Relaxed structures: P21/c Ba3P14(010) on I4/mmm CaO2(001)

1 cell of Ba3P14(010) on 6 of CaO2(001), with [100] along [100]; the film is strained by +0.2% and −1.7% in the plane and +0.8% along its normal. The learned potential PET-MAD placed the film on the substrate, for up to three pairs of terminations. DFT then relaxed up to 6 Å on each side of the interface, with the rest of the substrate held and the rest of the film rigid, and the same atoms of each slab alone.

The interface (9 Ba, 36 Ca, 72 O and 42 P atoms), relaxed in r2SCAN+rVV10:
159
Lattice="6.5462 0 0 0 9.8194 0 0 0 53.76" pbc="T T F"
O 3.271 3.264 6.848
O 6.544 3.264 6.848
O 3.271 6.537 6.848
O 6.544 6.537 6.848
O 3.271 9.81 6.848
O 6.544 9.81 6.848
Ca 1.634 1.629 7.671
Ca 4.907 1.629 7.671
Ca 1.634 4.902 7.671
Ca 4.907 4.902 7.671
Ca 1.634 8.175 7.671
Ca 4.907 8.175 7.671
O 0 3.267 8.357
O 3.273 3.267 8.357
O 0 6.54 8.357
O 3.273 6.54 8.357
O 0 9.813 8.357
O 3.273 9.813 8.357
O 1.622 1.641 10.21
O 4.895 1.641 10.21
O 1.622 4.914 10.21
O 4.895 4.914 10.21
O 1.622 8.188 10.21
O 4.895 8.188 10.21
Ca 3.264 0.001 10.972
Ca 6.537 0.001 10.972
Ca 3.264 3.274 10.972
Ca 6.537 3.274 10.972
Ca 3.264 6.547 10.972
Ca 6.537 6.547 10.972
O 1.637 1.637 11.708
O 4.91 1.637 11.708
O 1.637 4.91 11.708
O 4.91 4.91 11.708
O 1.637 8.183 11.708
O 4.91 8.183 11.708
O 0 0 13.521
O 3.273 0 13.521
O 0 3.273 13.521
O 3.273 3.273 13.521
O 0 6.546 13.521
O 3.273 6.546 13.521
Ca 1.637 1.637 14.273
Ca 4.91 1.637 14.273
Ca 1.637 4.91 14.273
Ca 4.91 4.91 14.273
Ca 1.637 8.183 14.273
Ca 4.91 8.183 14.273
O 0 0 15.025
O 3.273 0 15.025
O 0 3.273 15.025
O 3.273 3.273 15.025
O 0 6.546 15.025
O 3.273 6.546 15.025
O 1.637 1.637 16.838
O 4.91 1.637 16.838
O 1.637 4.91 16.838
O 4.91 4.91 16.838
O 1.637 8.183 16.838
O 4.91 8.183 16.838
Ca 0 0 17.59
Ca 3.273 0 17.59
Ca 0 3.273 17.59
Ca 3.273 3.273 17.59
Ca 0 6.546 17.59
Ca 3.273 6.546 17.59
O 1.637 1.637 18.341
O 4.91 1.637 18.341
O 1.637 4.91 18.341
O 4.91 4.91 18.341
O 1.637 8.183 18.341
O 4.91 8.183 18.341
O 0 0 20.155
O 3.273 0 20.155
O 0 3.273 20.155
O 3.273 3.273 20.155
O 0 6.546 20.155
O 3.273 6.546 20.155
Ca 1.651 4.881 20.724
Ca 1.626 8.178 20.78
Ca 4.923 8.169 20.849
Ca 4.934 1.626 20.921
Ca 1.644 1.605 20.97
Ca 4.954 4.868 21.226
O 3.256 3.235 21.642
O 0.11 3.253 21.649
O 0.106 6.533 21.647
O 3.241 6.546 21.623
O 0.016 9.73 21.646
O 3.251 9.713 21.645
O 4.88 1.588 23.391
O 1.539 1.635 23.488
O 4.912 4.89 23.54
O 4.967 8.281 23.508
O 1.615 4.956 23.804
Ca 3.343 6.554 23.843
O 1.632 8.226 23.756
Ca 3.293 3.27 24.062
Ca 6.449 6.541 24.14
Ca 3.279 0.046 24.166
Ca 6.538 0.037 24.339
Ca 6.504 3.332 24.276
O 4.926 1.682 24.9
O 1.689 1.645 24.984
O 4.742 8.098 24.989
O 2.285 5.024 25.144
O 1.477 8.081 25.247
O 6.242 5.106 26.064
P 5.163 5.049 27.224
Ba 1.984 6.375 27.311
P 3.865 3.207 27.365
P 5.111 1.466 27.702
P 6.525 4.466 28.889
P 6.335 2.298 29.253
P 3.23 3.955 29.315
Ba 2.939 0.866 30.16
P 0.237 7.625 30.213
P 5.121 3.838 30.418
P 2.272 7.587 30.922
P 5.773 9.326 31.236
P 5.516 7.194 32.049
Ba 1.477 4.528 32.113
P 0.665 0.455 32.516
P 1.907 8.514 32.913
P 3.677 2.212 33.07
P 0.401 7.125 33.687
P 5.178 3.605 33.839
P 3.93 5.369 34.259
P 2.264 2.276 34.705
Ba 4.777 9.427 34.668
P 2.512 4.382 35.54
P 5.561 2.662 35.796
P 3.537 2.66 36.525
Ba 6.134 5.771 36.645
P 2.197 8.874 36.784
P 0.169 8.877 37.507
P 3.219 7.144 37.755
Ba 0.955 2.101 38.635
P 3.465 9.245 38.612
P 1.794 6.158 39.031
P 0.543 7.92 39.461
P 5.323 4.406 39.613
P 2.043 9.308 40.238
P 3.821 3.015 40.385
P 5.071 1.252 40.812
Ba 4.233 7.026 41.187
P 0.19 4.348 41.265
P 6.514 2.224 42.086
P 3.413 3.944 42.354
Ba 2.86 0.787 43.125
P 5.435 3.925 43.062
P 0.186 7.713 43.394
P 2.271 7.64 43.959
P 5.834 9.417 44.562
Ba 1.33 4.821 44.919
P 5.626 7.346 45.404
P 0.888 0.506 45.647
P 2.104 8.526 45.992
P 0.606 7.184 46.887

The strained slab of P21/c Ba3P14(010) alone (9 Ba and 42 P atoms), relaxed in r2SCAN+rVV10:
51
Lattice="6.5462 0 0 0 9.8194 0 0 0 33.6" pbc="T T F"
P 5.123 4.296 6.57
P 3.622 2.966 7.446
P 4.843 1.183 7.807
P 0.097 4.16 8.07
Ba 4.389 6.653 8.502
P 6.423 2.107 8.933
P 3.428 3.874 9.487
P 5.503 3.82 10.092
Ba 2.828 0.912 10.289
P 0.266 7.618 10.389
P 2.29 7.575 11.095
P 5.757 9.316 11.375
Ba 1.478 4.49 12.21
P 5.525 7.188 12.203
P 0.638 0.441 12.675
P 1.903 8.505 13.066
P 3.673 2.204 13.223
P 0.397 7.117 13.84
P 5.174 3.596 13.992
P 3.925 5.36 14.412
Ba 4.773 9.419 14.821
P 2.259 2.267 14.858
P 2.508 4.373 15.693
P 5.556 2.653 15.949
P 3.533 2.651 16.678
Ba 6.129 5.763 16.798
P 2.192 8.866 16.937
P 0.164 8.868 17.66
P 3.214 7.135 17.908
Ba 0.95 2.093 18.788
P 3.46 9.236 18.766
P 1.789 6.15 19.184
P 0.538 7.911 19.614
P 5.318 4.397 19.766
P 2.039 9.3 20.391
P 3.816 3.007 20.538
P 5.066 1.243 20.965
Ba 4.228 7.017 21.34
P 0.185 4.339 21.418
P 6.51 2.215 22.239
P 3.409 3.936 22.508
P 5.431 3.917 23.215
Ba 2.855 0.779 23.278
P 0.181 7.705 23.547
P 2.266 7.632 24.112
P 5.829 9.408 24.715
Ba 1.325 4.813 25.072
P 5.622 7.337 25.557
P 0.883 0.498 25.8
P 2.099 8.518 26.145
P 0.602 7.176 27.04
